Relaxed structures: Fm-3m LiF(100) on I41/amd TiO2(112)

4 cells of LiF(100) on 1 of TiO2(112), with [01-1] along [1-10]; the film is strained by −2.7% and −4.6% in the plane and +2.8% along its normal. The learned potential PET-MAD placed the film on the substrate, for up to three pairs of terminations. DFT then relaxed up to 6 Å on each side of the interface, with the rest of the substrate held and the rest of the film rigid, and the same atoms of each slab alone.

The interface (36 F, 36 Li, 32 O and 16 Ti atoms), relaxed in r2SCAN+rVV10:
120
Lattice="5.3533 0 0 0 5.4594 0 0 0 50.4" pbc="T T F"
O 5.276 2.22 6.824
O 4.09 4.95 6.826
Ti 4.228 1.005 7.811
Ti 5.136 3.733 7.811
O 0.067 0.151 8.805
O 3.947 2.88 8.806
O 2.679 0.786 9.066
O 1.334 3.515 9.068
Ti 2.595 2.453 10.093
Ti 1.419 5.182 10.09
O 1.326 1.464 11.059
O 2.688 4.193 11.06
O 3.99 2.121 11.444
O 0.023 4.851 11.442
Ti 0 1.102 12.405
Ti 4.015 3.832 12.405
O 4.015 0.102 13.378
O 0 2.831 13.378
O 1.338 0.79 13.765
O 2.677 3.52 13.765
Ti 1.338 2.519 14.738
Ti 2.677 5.249 14.738
O 2.677 1.519 15.711
O 1.338 4.249 15.711
O 0 2.208 16.098
O 4.015 4.937 16.098
Ti 4.015 1.207 17.071
Ti 0 3.937 17.071
O 0 0.207 18.044
O 4.015 2.937 18.044
O 2.677 0.895 18.431
O 1.338 3.625 18.431
Ti 2.677 2.625 19.404
Ti 1.338 5.354 19.404
O 2.713 4.348 20.342
O 1.321 1.624 20.374
O 4.005 2.268 20.77
O 0.009 5.017 20.766
Ti 5.312 1.293 21.698
Ti 4.05 3.989 21.767
O 4.089 0.208 22.78
O 5.297 2.968 22.81
O 2.599 3.658 22.935
O 1.292 0.943 23.018
Ti 2.542 0.073 23.9
Ti 1.463 2.786 24.133
O 2.744 1.611 24.905
O 1.667 4.38 25.062
F 0.282 2.361 25.72
Li 4.055 1.57 26.453
Li 1.573 1.487 26.974
Li 1.665 4.398 26.995
F 0.2 0.11 27.177
F 2.926 0.25 27.249
F 2.958 2.978 27.226
Li 4.157 4.402 27.347
Li 0.205 0.242 29.152
Li 2.883 0.261 29.215
F 1.512 1.611 29.173
Li 2.89 2.915 29.171
F 1.531 4.289 29.21
F 4.247 4.29 29.241
F 4.242 1.599 29.333
Li 0.207 2.93 29.469
F 0.214 0.215 31.311
F 2.876 0.217 31.291
Li 1.551 1.574 31.328
Li 4.213 1.571 31.297
F 2.877 2.949 31.307
F 0.213 2.951 31.341
Li 1.554 4.322 31.297
Li 4.212 4.323 31.31
Li 0.206 0.217 33.354
Li 2.883 0.217 33.354
F 1.544 1.582 33.354
F 4.221 1.582 33.354
Li 0.206 2.947 33.354
Li 2.883 2.947 33.354
F 1.544 4.312 33.354
F 4.221 4.312 33.354
F 0.206 0.217 35.394
F 2.883 0.217 35.394
Li 1.544 1.582 35.394
Li 4.221 1.582 35.394
F 0.206 2.947 35.394
F 2.883 2.947 35.394
Li 1.544 4.312 35.394
Li 4.221 4.312 35.394
Li 0.206 0.217 37.433
Li 2.883 0.217 37.433
F 1.544 1.582 37.433
F 4.221 1.582 37.433
Li 0.206 2.947 37.433
Li 2.883 2.947 37.433
F 1.544 4.312 37.433
F 4.221 4.312 37.433
F 0.206 0.217 39.473
F 2.883 0.217 39.473
Li 1.544 1.582 39.473
Li 4.221 1.582 39.473
F 0.206 2.947 39.473
F 2.883 2.947 39.473
Li 1.544 4.312 39.473
Li 4.221 4.312 39.473
Li 0.209 0.217 41.525
Li 2.886 0.217 41.525
F 1.547 1.582 41.521
F 4.224 1.582 41.521
Li 0.209 2.947 41.525
Li 2.886 2.947 41.525
F 1.547 4.311 41.521
F 4.224 4.311 41.521
Li 1.547 1.58 43.512
Li 4.224 1.58 43.512
Li 1.547 4.309 43.512
Li 4.224 4.309 43.512
F 0.211 0.217 43.595
F 2.887 0.217 43.595
F 0.211 2.946 43.595
F 2.887 2.946 43.595

The strained slab of Fm-3m LiF(100) alone (36 F and 36 Li atoms), relaxed in r2SCAN+rVV10:
72
Lattice="5.3533 0 0 0 5.4594 0 0 0 30.24" pbc="T T F"
F 0.206 0.213 6.936
F 2.882 0.213 6.936
F 0.206 2.943 6.937
F 2.882 2.943 6.937
Li 1.544 1.578 6.995
Li 4.221 1.578 6.995
Li 1.544 4.307 6.995
Li 4.221 4.308 6.995
Li 0.205 0.214 8.988
Li 2.882 0.213 8.987
F 1.544 1.579 8.998
F 4.22 1.578 8.998
Li 0.205 2.944 8.986
Li 2.881 2.943 8.985
F 1.543 4.308 8.998
F 4.22 4.308 8.998
F 0.204 0.214 11.04
F 2.88 0.214 11.04
Li 1.541 1.579 11.042
Li 4.218 1.579 11.037
F 0.204 2.943 11.04
F 2.88 2.943 11.04
Li 1.542 4.308 11.039
Li 4.218 4.308 11.041
Li 0.202 0.214 13.08
Li 2.879 0.214 13.08
F 1.54 1.579 13.08
F 4.217 1.579 13.08
Li 0.202 2.943 13.08
Li 2.879 2.943 13.08
F 1.54 4.308 13.08
F 4.217 4.308 13.08
F 0.202 0.214 15.12
F 2.879 0.214 15.12
Li 1.54 1.579 15.12
Li 4.217 1.579 15.12
F 0.202 2.943 15.12
F 2.879 2.943 15.12
Li 1.54 4.308 15.12
Li 4.217 4.308 15.12
Li 0.202 0.214 17.16
Li 2.879 0.214 17.16
F 1.54 1.579 17.16
F 4.217 1.579 17.16
Li 0.202 2.943 17.16
Li 2.879 2.943 17.16
F 1.54 4.308 17.16
F 4.217 4.308 17.16
F 0.202 0.214 19.199
F 2.879 0.214 19.199
Li 1.54 1.579 19.199
Li 4.217 1.579 19.199
F 0.202 2.943 19.199
F 2.879 2.943 19.199
Li 1.54 4.308 19.199
Li 4.217 4.308 19.199
F 1.544 1.578 21.247
F 4.22 1.578 21.247
F 1.544 4.308 21.247
F 4.22 4.308 21.247
Li 0.205 0.214 21.251
Li 2.882 0.214 21.251
Li 0.205 2.943 21.251
Li 2.882 2.943 21.251
Li 1.544 1.577 23.239
Li 4.22 1.577 23.239
Li 1.544 4.306 23.239
Li 4.22 4.306 23.239
F 0.207 0.213 23.321
F 2.883 0.213 23.321
F 0.207 2.943 23.321
F 2.883 2.943 23.321
